Relaxed surfaces of NaCsSr6Nb16O32 (Pm)

Miller indices refer to the conventional cell with roughly a = 5.1 Å, b = 5.9 Å, c = 26.0 Å, beta = 94.0°. A slab's termination, or an adsorbate's site, needn't be the most stable one. Unless it was free, the lattice is the bulk crystal's, which may come from another functional.

A (120) slab (4 Cs, 4 Na, 64 Nb, 128 O and 24 Sr atoms), relaxed in r2SCAN with the first 100 atoms held:
224
Lattice="11.7902 0 0 1.6596 25.8162 0 0 0 26.3539" pbc="T T F"
Sr 3.736 25.652 11.291
Sr 7.971 6.007 11.52
Nb 2.245 9.142 11.539
Nb 5.22 9.184 11.534
Nb 8.159 9.208 11.53
Nb 11.107 9.185 11.52
O 2.349 14.921 11.693
O 5.3 15.004 11.707
O 8.23 15 11.704
O 11.184 15.004 11.688
Na 2.031 12.3 11.779
O 2.334 17.435 11.795
O 5.289 17.521 11.762
O 8.233 17.486 11.795
O 11.212 17.519 11.81
O 11.273 21.135 11.847
O 5.404 21.134 11.892
O 2.457 21.154 11.863
O 8.349 21.194 11.866
O 5.378 23.771 11.945
O 2.454 23.71 11.959
O 8.352 23.75 11.959
O 11.299 23.769 11.99
O 9.531 1.57 12.127
O 0.688 1.59 12.158
O 3.662 1.569 12.172
O 6.586 1.629 12.158
O 3.636 4.206 12.225
O 0.691 4.146 12.251
O 6.583 4.184 12.254
O 9.557 4.204 12.27
O 9.612 7.823 12.316
O 0.788 7.864 12.333
O 6.69 7.886 12.33
O 3.74 7.822 12.356
O 0.802 10.382 12.418
O 3.701 10.373 12.398
O 6.693 10.363 12.42
O 9.638 10.371 12.47
Nb 12.659 16.123 12.593
Nb 3.808 16.159 12.588
Nb 6.78 16.19 12.586
Nb 9.714 16.158 12.605
Sr 12.859 19.332 12.597
Sr 6.963 25.503 12.827
Nb 11.017 2.823 13.048
Nb 2.162 2.857 13.056
Nb 5.122 2.892 13.05
Nb 8.057 2.857 13.056
Sr 11.201 6.05 13.062
Cs 5.331 12.648 13.292
Sr 5.205 19.194 13.608
Nb 2.457 22.388 13.612
Nb 5.391 22.422 13.62
Nb 8.352 22.388 13.612
Nb 11.287 22.352 13.618
Sr 11.105 25.557 13.842
Sr 3.55 5.912 14.071
Nb 9.614 9.048 14.09
Nb 0.799 9.089 14.085
Nb 3.738 9.113 14.081
Nb 6.686 9.09 14.071
O 9.718 14.826 14.244
O 6.763 14.91 14.239
Na 9.401 12.206 14.331
O 3.809 14.905 14.255
O 12.669 14.909 14.258
O 9.704 17.34 14.346
O 3.812 17.391 14.346
O 12.659 17.426 14.313
O 6.791 17.425 14.361
O 6.852 21.041 14.398
O 12.773 21.039 14.443
O 3.928 21.1 14.417
O 9.826 21.06 14.414
O 9.823 23.615 14.51
O 3.931 23.655 14.51
O 6.878 23.674 14.541
O 12.747 23.676 14.496
O 2.165 1.535 14.709
O 5.11 1.475 14.678
O 8.057 1.495 14.709
O 11.031 1.474 14.723
O 2.162 4.089 14.805
O 5.136 4.109 14.821
O 8.06 4.051 14.802
O 11.005 4.111 14.776
O 5.191 7.729 14.867
O 11.109 7.727 14.907
O 2.269 7.791 14.881
O 8.157 7.769 14.884
O 11.07 10.279 14.949
O 2.272 10.269 14.971
O 5.217 10.276 15.021
O 8.172 10.287 14.969
Nb 8.238 16.029 15.144
Nb 2.359 16.095 15.137
Nb 11.177 16.064 15.139
Sr 8.438 19.238 15.148
Nb 5.293 16.063 15.156
Cs 2.072 13.159 7.725
Sr 2.182 19.215 8.577
Nb 8.365 22.538 8.615
Nb 11.284 22.538 8.613
Nb 2.473 22.617 8.624
Nb 5.387 22.62 8.622
Sr 6.422 0.092 8.803
Sr 0.54 5.92 9.013
Nb 9.615 9.217 9.063
Nb 0.822 9.33 9.06
Nb 6.678 9.275 9.074
Nb 3.734 9.352 9.067
O 3.825 14.997 9.249
O 12.679 15.072 9.239
O 3.906 21.197 9.184
O 6.735 14.985 9.325
O 9.725 15.08 9.307
O 6.743 17.467 9.349
O 3.802 17.601 9.343
O 12.791 21.246 9.29
O 6.869 21.267 9.273
O 9.8 23.908 9.285
O 9.718 17.482 9.389
O 12.692 17.542 9.375
O 9.835 21.281 9.35
O 12.764 23.829 9.373
O 6.898 23.85 9.396
O 3.937 23.814 9.468
O 2.25 7.919 9.602
O 8.048 1.634 9.732
O 10.996 1.79 9.737
O 5.192 8 9.694
O 11.145 7.953 9.681
O 2.146 1.739 9.774
O 5.113 1.655 9.78
O 5.101 4.176 9.829
O 2.157 4.329 9.834
O 8.146 7.964 9.769
O 8.161 10.474 9.756
O 11.11 10.467 9.763
O 5.216 10.575 9.81
Na 5.527 13.163 9.794
O 8.042 4.219 9.867
O 11.01 4.305 9.88
O 2.262 10.562 9.884
Nb 2.359 16.204 10.047
Nb 5.273 16.201 10.003
Nb 8.203 16.197 9.966
Nb 11.208 16.223 9.971
Sr 5.531 19.359 10.013
Sr 11.428 25.674 10.242
Nb 3.635 2.903 10.493
Nb 0.685 2.953 10.519
Nb 6.579 2.952 10.518
Nb 9.528 3.007 10.496
Sr 3.881 6.076 10.469
Cs 9.678 12.75 10.75
Sr 9.637 19.265 10.868
Nb 3.919 22.431 11.096
Nb 6.882 22.487 11.069
Nb 9.814 22.526 11.099
Nb 12.773 22.477 11.069
Nb 6.594 2.72 15.57
Nb 0.699 2.812 15.574
Nb 3.633 2.768 15.599
Nb 9.528 2.759 15.599
Sr 2.534 25.368 15.609
Sr 6.784 5.997 15.852
Cs 0.88 12.488 16.038
Nb 3.937 22.27 16.15
Nb 9.828 22.292 16.149
Sr 12.539 19.171 16.182
Nb 6.882 22.237 16.171
Nb 12.771 22.323 16.178
Sr 6.643 25.386 16.424
Nb 2.274 8.996 16.646
Sr 10.873 5.902 16.659
Nb 5.196 8.999 16.684
Nb 8.147 9.126 16.719
Nb 11.112 9.081 16.7
O 2.466 20.886 16.823
O 5.402 20.928 16.781
O 8.368 21.024 16.8
O 11.306 21.063 16.834
O 5.289 14.693 16.903
O 2.333 14.791 16.862
O 8.245 14.757 16.892
O 11.191 14.805 16.906
O 8.228 17.265 16.916
O 5.407 23.451 16.93
O 8.36 23.61 16.936
O 11.302 23.588 16.891
Na 5.249 12.032 17.022
O 5.271 17.249 17.041
O 11.178 17.306 16.979
O 2.472 23.448 16.956
O 2.389 17.364 17.068
O 0.676 1.438 17.229
O 3.638 1.411 17.295
O 9.513 1.397 17.283
O 6.571 3.963 17.321
O 0.814 7.563 17.3
O 3.723 7.674 17.295
O 6.708 7.808 17.334
O 9.645 7.803 17.291
O 6.637 10.254 17.339
O 9.661 10.25 17.308
O 6.608 1.332 17.382
O 3.616 3.998 17.386
O 9.534 3.981 17.393
O 3.75 10.172 17.373
O 0.711 4.048 17.484
O 0.816 10.065 17.476
Nb 3.8 15.911 17.624
Nb 6.786 15.95 17.592
Nb 9.705 15.998 17.594
Nb 12.668 16.005 17.632
Sr 4.081 19.314 17.662
Sr 9.982 25.15 17.864
Nb 2.149 2.635 18.051
Nb 11.013 2.641 18.055
Nb 5.12 2.701 18.056
Nb 8.043 2.706 18.055
Sr 2.421 6.028 18.148

A (12-2) slab (5 Cs, 5 Na, 80 Nb, 160 O and 30 Sr atoms), relaxed in r2SCAN with the first 112 atoms held:
280
Lattice="11.7902 0 0 4.6078 26.1296 0 0 0 29.9518" pbc="T T F"
O 14.139 15.807 12.635
O 5.3 15.891 12.632
O 8.23 15.887 12.63
O 11.184 15.888 12.613
Sr 6.497 0.529 12.665
O 8.057 4.997 12.728
Sr 12.859 20.31 12.66
O 5.112 4.943 12.765
O 2.188 5.004 12.772
O 11.004 4.981 12.761
O 2.162 2.393 13.147
Nb 5.391 23.54 13.06
Nb 8.352 23.505 13.058
Nb 11.287 23.471 13.071
Nb 14.247 23.505 13.058
O 5.109 2.418 13.173
O 8.083 2.4 13.191
O 11.007 2.457 13.165
Sr 3.832 6.969 13.189
Na 13.822 13.254 13.231
Nb 3.808 17.196 13.27
Nb 6.78 17.226 13.263
Nb 9.714 17.198 13.288
Nb 12.659 17.162 13.283
Nb 2.245 10.11 13.612
Nb 5.22 10.15 13.598
Nb 11.107 10.147 13.585
Nb 8.159 10.172 13.59
Sr 5.205 20.372 13.678
O 6.878 24.948 13.719
O 9.823 24.884 13.7
O 12.747 24.941 13.674
O 15.721 24.923 13.692
Nb 0.688 3.836 13.807
Nb 3.648 3.801 13.805
Nb 6.583 3.836 13.807
Nb 9.543 3.87 13.794
O 6.852 22.337 14.093
O 12.773 22.344 14.137
O 9.826 22.359 14.104
O 15.718 22.399 14.1
Sr 9.725 0.683 14.2
Sr 7.971 7.031 14.205
O 3.701 11.485 14.214
O 6.693 11.479 14.238
O 12.593 11.497 14.232
O 9.638 11.496 14.285
O 6.69 9.032 14.633
O 9.612 8.968 14.631
O 12.578 9.011 14.641
Cs 5.331 13.891 14.647
O 3.74 8.974 14.671
O 12.659 18.776 14.715
O 3.812 18.748 14.754
O 9.704 18.697 14.764
O 6.791 18.784 14.762
O 6.763 16.293 15.134
Sr 2.076 0.934 15.185
O 3.636 5.402 15.249
O 9.718 16.212 15.155
O 3.809 16.292 15.151
O 12.669 16.296 15.153
Sr 8.438 20.715 15.18
O 12.481 5.348 15.286
O 6.583 5.387 15.281
O 9.557 5.409 15.293
Nb 6.866 23.876 15.591
Nb 9.826 23.91 15.579
Nb 12.761 23.945 15.581
Nb 15.721 23.91 15.579
O 0.688 2.823 15.694
O 3.662 2.805 15.711
O 9.531 2.798 15.667
O 6.586 2.862 15.686
Sr 11.201 7.374 15.709
Na 9.401 13.659 15.751
Nb 5.293 17.604 15.808
Nb 8.238 17.567 15.803
Nb 11.177 17.601 15.791
Nb 14.15 17.631 15.783
Nb 9.614 10.515 16.132
Nb 3.738 10.577 16.111
Nb 6.686 10.553 16.105
Nb 12.589 10.555 16.119
Sr 12.574 20.778 16.199
O 5.402 25.289 16.22
O 8.326 25.346 16.195
O 11.3 25.329 16.212
O 14.247 25.353 16.239
Nb 2.162 4.241 16.327
Nb 8.057 4.241 16.327
Nb 11.017 4.206 16.326
Nb 5.122 4.275 16.315
O 14.221 22.742 16.613
O 5.405 22.764 16.625
O 11.297 22.804 16.62
Sr 5.304 1.088 16.721
Sr 3.55 7.436 16.726
O 11.07 11.89 16.735
O 8.352 22.75 16.657
O 2.272 11.885 16.758
O 5.217 11.901 16.806
O 8.172 11.903 16.753
O 2.269 9.437 17.153
O 5.191 9.373 17.152
O 8.157 9.416 17.161
O 11.109 9.379 17.191
Cs 12.7 14.296 17.167
O 8.238 19.181 17.235
O 5.283 19.103 17.285
O 11.182 19.153 17.275
O 14.161 19.189 17.283
Cs 2.601 13.54 8.547
Nb 11.1 9.544 8.641
Nb 2.249 9.551 8.642
Nb 5.23 9.584 8.62
Nb 8.158 9.575 8.639
O 12.558 10.923 9.144
O 3.738 10.871 9.166
O 6.682 10.881 9.246
O 9.654 10.899 9.198
Sr 4.962 6.196 9.4
O 3.751 8.338 9.406
O 6.673 8.251 9.393
O 9.626 8.34 9.462
O 12.579 8.379 9.514
Na 10.991 12.873 9.815
O 6.733 17.76 9.841
O 9.695 17.697 9.885
O 12.648 17.714 9.852
O 3.861 17.804 9.893
Sr 5.277 19.65 10.014
Sr 10.852 0.29 10.178
O 6.768 15.267 10.249
O 12.649 15.267 10.233
O 3.805 15.357 10.248
O 9.723 15.288 10.28
O 9.536 4.525 10.388
O 12.466 4.5 10.358
O 3.633 4.66 10.415
O 6.587 4.69 10.373
Sr 8.335 6.53 10.592
Na 6.336 12.966 10.563
Nb 6.863 23.069 10.62
Nb 15.732 23.066 10.624
Nb 9.811 23.172 10.634
Nb 12.779 23.16 10.629
Nb 5.276 16.593 10.737
Nb 8.181 16.579 10.665
Nb 11.265 16.599 10.654
Nb 14.138 16.694 10.73
O 0.68 1.967 10.795
O 9.536 2.028 10.818
O 3.63 2.146 10.76
O 6.571 2.119 10.801
Sr 9.636 19.764 10.95
O 5.376 24.552 11.025
Nb 3.735 9.832 11.077
Nb 6.672 9.774 11.099
Nb 9.636 9.819 11.084
Nb 12.588 9.874 11.085
O 8.337 24.497 11.145
O 11.302 24.506 11.22
O 14.261 24.513 11.151
Nb 5.11 3.448 11.294
Nb 8.058 3.402 11.282
Nb 11 3.423 11.299
Nb 2.165 3.473 11.266
Sr 12.402 6.598 11.408
O 8.364 21.944 11.519
O 11.282 21.901 11.476
O 14.252 21.943 11.528
Sr 2.39 0.342 11.63
O 5.4 21.869 11.62
O 5.232 11.135 11.733
O 8.126 11.119 11.718
O 11.1 11.175 11.719
O 2.274 11.151 11.783
O 2.25 8.604 12.045
O 11.123 8.674 12.036
O 5.201 8.623 12.055
O 8.163 8.597 12.095
O 5.294 18.34 12.179
O 8.275 18.268 12.182
O 11.185 18.326 12.215
O 14.111 18.253 12.226
Cs 9.563 13.541 12.509
Sr 9.502 1.319 17.739
O 5.294 16.616 17.686
O 8.253 16.682 17.699
O 11.182 16.703 17.675
O 14.138 16.704 17.664
Sr 4.013 21.138 17.748
O 8.043 5.737 17.833
O 2.161 5.783 17.806
O 5.133 5.791 17.831
O 10.998 5.799 17.784
Nb 5.407 24.317 18.087
Nb 11.301 24.322 18.084
Nb 14.239 24.272 18.105
Nb 8.339 24.356 18.088
O 5.103 3.205 18.197
O 8.062 3.223 18.208
O 11.036 3.229 18.243
O 2.148 3.281 18.224
Nb 3.823 17.97 18.327
Nb 6.764 17.985 18.281
Nb 9.727 18.024 18.29
Nb 12.666 18.016 18.297
Na 5.016 14.104 18.364
Sr 6.774 7.863 18.453
Nb 2.263 11 18.652
Nb 5.213 11.003 18.686
Nb 8.161 11.046 18.664
Nb 11.103 11.041 18.662
O 9.827 25.74 18.748
O 12.786 25.67 18.727
O 15.716 25.725 18.73
Nb 3.629 4.645 18.847
Nb 6.592 4.583 18.83
Nb 9.524 4.634 18.849
Nb 12.485 4.69 18.816
Sr 8.168 21.243 18.815
O 6.861 25.694 18.761
O 3.748 12.28 19.116
O 9.64 12.317 19.087
O 6.654 12.359 19.094
O 6.868 23.211 19.081
O 9.832 23.16 19.096
O 12.75 23.177 19.118
O 12.594 12.197 19.211
O 15.723 23.155 19.153
Sr 10.874 7.923 19.262
Sr 0.919 1.476 19.522
O 3.722 9.835 19.547
O 9.64 9.902 19.515
O 12.595 9.71 19.563
O 6.697 9.938 19.553
O 3.835 19.582 19.844
O 6.749 19.577 19.898
O 9.753 19.625 19.96
O 12.676 19.553 19.986
O 6.798 17.048 20.236
O 12.668 17.039 20.202
O 9.702 17.057 20.224
Sr 4.995 1.661 20.279
O 6.569 6.148 20.3
Cs 8.386 14.468 20.323
O 3.844 17.084 20.342
Sr 11.387 21.649 20.349
O 3.618 6.202 20.351
O 9.528 6.183 20.366
O 12.499 6.274 20.437
Nb 12.781 24.712 20.609
Nb 15.727 24.721 20.632
O 0.674 3.662 20.707
Sr 2.427 8.347 20.662
Nb 14.108 18.337 20.747
Nb 5.357 18.371 20.738
Nb 6.891 24.607 20.661
Nb 9.803 24.655 20.651
O 3.631 3.641 20.77
O 9.512 3.62 20.762
Nb 11.192 18.303 20.767
Nb 8.246 18.385 20.771
O 6.608 3.579 20.872
O 6.714 0.043 21.127
O 8.35 25.977 21.123
O 14.237 26.076 21.138
O 5.418 25.962 21.181
Nb 2.149 5 21.277
Nb 11.01 5.001 21.279
Nb 5.117 5.054 21.268
Nb 8.041 5.056 21.266
Sr 3.921 21.692 21.449
O 8.384 23.482 21.392
O 5.355 23.484 21.46
O 14.255 23.54 21.472
O 11.333 23.632 21.534
Sr 8.328 1.704 21.77

A (122) slab (5 Cs, 5 Na, 80 Nb, 160 O and 30 Sr atoms), relaxed in r2SCAN with the first 142 atoms held:
280
Lattice="11.7902 0 0 -1.2887 26.5015 0 0 0 31.1772" pbc="T T F"
O 0.788 6.436 12.43
O 3.74 6.391 12.443
O 9.612 6.4 12.404
O 6.69 6.459 12.431
Sr 5.489 18.224 12.411
O 6.875 22.642 12.628
O 0.983 22.682 12.636
O 9.799 22.705 12.626
Na 2.031 10.897 12.74
O 3.93 22.694 12.67
Sr 11.201 4.516 12.795
O 0.802 8.891 12.998
O 3.701 8.887 12.977
O 6.693 8.872 12.996
O 9.638 8.87 13.047
O 2.349 13.485 13.16
O -0.606 13.568 13.171
O 5.3 13.563 13.19
O 8.23 13.56 13.186
Sr 9.626 17.894 13.377
O 3.821 26.218 13.501
O 6.769 26.231 13.535
O 9.742 26.207 13.544
O 0.876 26.27 13.542
O 2.334 15.932 13.744
O 5.289 16.023 13.728
Sr 3.55 4.187 13.759
O -0.578 16.012 13.775
O 8.233 15.982 13.754
Sr -0.406 24.235 13.825
Nb 0.982 21.027 13.995
Nb 3.918 20.991 13.994
Nb 6.878 21.027 13.995
Nb 9.812 21.059 14.01
O 8.06 2.22 14.118
O 2.162 2.257 14.129
O 5.136 2.273 14.148
O 11.005 2.283 14.104
Cs 5.331 10.947 14.292
Nb 0.869 14.491 14.275
Nb 3.808 14.527 14.276
Nb 9.714 14.523 14.293
Nb 6.78 14.558 14.281
Nb 0.799 7.302 14.384
Nb 3.738 7.326 14.385
Nb 6.686 7.305 14.371
Nb 9.614 7.26 14.381
O -0.517 19.553 14.508
O 2.457 19.569 14.527
O 8.349 19.608 14.537
Nb 6.596 0.768 14.645
O 5.404 19.543 14.551
Nb 0.701 0.836 14.661
Nb 3.636 0.8 14.66
Nb 9.531 0.8 14.66
Sr 3.736 24.093 14.831
O 5.191 5.816 14.89
O 11.109 5.807 14.929
O 2.269 5.875 14.916
O 8.157 5.852 14.915
Sr 1.068 17.64 14.897
O 2.454 22.058 15.113
O 5.378 22.121 15.111
O 8.352 22.097 15.121
Na 9.401 10.312 15.225
O -0.491 22.11 15.155
Sr 6.78 3.932 15.28
O 2.272 8.288 15.481
O 5.217 8.286 15.532
O 8.172 8.307 15.483
O 11.07 8.302 15.462
O 9.718 12.9 15.645
O 0.879 12.979 15.675
O 3.809 12.976 15.671
O 6.763 12.984 15.656
Sr 5.205 17.31 15.862
O -0.6 25.633 15.986
O 2.348 25.647 16.02
O 5.321 25.623 16.029
O 8.245 25.686 16.027
Sr 10.919 3.603 16.244
O 9.704 15.348 16.229
O 0.868 15.439 16.213
O 3.812 15.398 16.239
O 6.791 15.428 16.26
Sr 6.963 23.651 16.31
Nb -0.503 20.407 16.479
Nb 2.457 20.443 16.48
Nb 8.352 20.443 16.48
Nb 5.391 20.475 16.495
O 3.639 1.635 16.603
O 0.715 1.689 16.633
O 6.584 1.699 16.589
O 9.532 1.673 16.614
Cs 0.91 10.363 16.777
Nb -0.613 13.943 16.761
Nb 5.293 13.939 16.778
Nb 8.238 13.907 16.76
Nb 2.359 13.974 16.766
Nb 2.265 6.721 16.856
Nb 5.193 6.676 16.866
Nb 8.168 6.718 16.869
Nb 11.107 6.741 16.87
O 0.983 18.959 17.036
O 3.928 19.024 17.023
O 6.852 18.969 16.993
O 9.826 18.985 17.012
Nb 2.175 0.184 17.13
Nb 5.11 0.215 17.145
Nb 11.006 0.215 17.145
Nb 8.07 0.252 17.146
Sr -0.685 23.508 17.316
O 0.77 5.232 17.375
O 6.688 5.223 17.414
O 3.736 5.268 17.4
O 9.638 5.291 17.401
Sr 8.438 17.056 17.382
O 0.957 21.536 17.596
O 3.931 21.513 17.606
O 6.878 21.526 17.64
O 9.823 21.474 17.598
Na 4.98 9.728 17.711
Sr 2.359 3.348 17.765
O 6.649 7.718 17.947
O 0.796 7.702 18.017
O 3.751 7.723 17.968
O 9.641 7.704 17.966
O 5.297 12.316 18.131
O 2.342 12.399 18.141
O 8.248 12.395 18.16
O 11.178 12.392 18.156
Sr 0.784 16.726 18.347
O 0.9 25.039 18.515
O 6.77 25.049 18.471
O 3.825 25.101 18.512
O 9.717 25.062 18.505
Sr 6.498 3.019 18.729
O -0.609 14.814 18.724
O 2.37 14.844 18.745
O 5.283 14.763 18.714
O 8.238 14.855 18.699
Sr 2.542 23.067 18.795
O 2.338 14.591 8.335
O 5.306 14.743 8.266
O 8.227 14.731 8.27
O -0.602 14.554 8.388
Sr 6.62 18.907 8.43
O 2.341 16.939 8.871
O -0.615 16.952 8.883
O 8.237 17.198 8.941
Cs 2.349 12.008 9.04
O 5.298 17.144 8.971
Nb 0.856 15.556 9.127
Nb 1 22.141 9.118
Nb 3.924 22.148 9.118
Nb 6.894 22.203 9.135
Nb 9.818 22.196 9.131
Nb 3.927 15.638 9.189
Nb 9.632 15.598 9.209
Nb 6.767 15.699 9.341
Cs 8.253 12.012 9.431
O 8.334 20.699 9.432
O 5.424 20.74 9.539
O -0.488 20.754 9.526
O 2.473 20.764 9.593
Sr 9.985 18.722 9.89
O 2.434 23.358 10.048
Sr 0.714 25.419 9.968
O -0.473 23.275 10.129
O 5.408 23.266 10.114
O 8.368 23.223 10.172
O 0.904 14.157 10.628
O 3.739 14.164 10.642
Sr 2.265 18.47 10.627
O 6.779 14.12 10.682
O 9.759 14.167 10.672
O 3.627 0.246 11.162
O 0.684 0.284 11.204
O 6.58 0.401 11.197
O 9.517 0.423 11.173
O 0.891 16.492 11.181
Sr 7.886 4.607 11.311
O 6.759 16.522 11.28
O 3.785 16.559 11.274
O 9.766 16.575 11.253
Sr 4.058 24.91 11.325
Nb -0.485 21.619 11.516
Nb 5.409 21.612 11.518
Nb 8.343 21.561 11.532
Nb 2.449 21.654 11.55
O 0.675 2.751 11.779
O 3.619 2.756 11.792
O 6.58 2.847 11.831
O 9.512 2.912 11.806
Nb 5.273 15.084 11.779
Nb 8.257 15.122 11.799
Nb -0.578 15.095 11.855
Nb 2.34 15.091 11.861
Nb 2.268 7.784 11.988
Nb 5.19 7.816 11.988
Nb 8.172 7.896 12.011
Nb 11.103 7.879 11.997
O 0.995 20.207 12.035
O 3.907 20.159 12.018
O 6.879 20.162 12.047
O 9.831 20.137 12.059
Sr 8.166 24.778 12.122
Nb 2.155 1.396 12.19
Nb 5.103 1.443 12.178
Nb 8.05 1.412 12.192
Nb 11.007 1.383 12.159
Nb 6.885 19.799 18.964
Nb 9.836 19.846 18.952
Nb 0.986 19.883 18.984
Nb 3.935 19.856 18.953
O 10.994 1.033 19.104
O 2.155 1.108 19.083
O 5.112 1.08 19.095
O 8.083 1.081 19.124
Nb 3.813 13.345 19.145
Nb 6.784 13.42 19.142
Nb 9.71 13.449 19.147
Nb 0.871 13.402 19.168
Nb 0.778 6.112 19.289
Nb 9.652 6.107 19.343
O 5.406 18.406 19.314
O 8.37 18.488 19.349
Nb 3.737 6.137 19.361
Nb 6.681 6.149 19.35
O 2.474 18.368 19.352
O -0.47 18.502 19.367
Cs 8.44 9.69 19.588
Nb -0.606 26.126 19.624
Nb 5.293 26.131 19.624
Nb 8.251 26.085 19.59
Nb 2.354 26.189 19.61
O 8.173 4.638 19.849
Sr 4.095 16.649 19.806
Sr 6.644 22.832 19.816
O 2.228 4.678 19.891
O 5.199 4.717 19.864
O 11.148 4.712 19.945
O 5.416 20.843 19.945
O 2.472 20.898 19.915
O -0.492 20.964 19.933
O 8.364 20.995 19.979
Sr 9.73 2.746 20.476
O 2.206 7.082 20.472
O 5.204 7.106 20.469
O 8.174 7.073 20.47
O 11.151 7.108 20.465
O 2.334 24.517 20.934
O -0.621 24.467 21.003
O 5.298 24.475 21.02
O 8.268 24.384 21.094
Sr 9.989 22.323 21.179
Sr 1.983 2.557 21.268
Na 0.845 8.556 21.433
O 9.516 0.471 21.545
O 0.691 0.482 21.616
O 6.562 0.487 21.607
O 3.65 0.528 21.708
Nb 5.23 5.549 21.823
Nb 8.138 5.507 21.834
Nb 2.346 5.69 21.988
Nb 11.028 5.658 21.977
Nb 0.885 25.532 21.997
Nb 3.801 25.521 21.993
Nb 6.778 25.59 22.022
Nb 9.702 25.6 22.023
O 6.674 4.079 22.132
O 3.75 4.034 22.199
O 9.658 4.212 22.3
O 0.819 4.339 22.284
Sr 5.352 2.333 22.691
O 0.789 6.747 22.695
O 6.708 6.478 22.844
O 9.592 6.623 22.868
O 3.758 6.444 22.953
Na 8.052 7.819 23.848
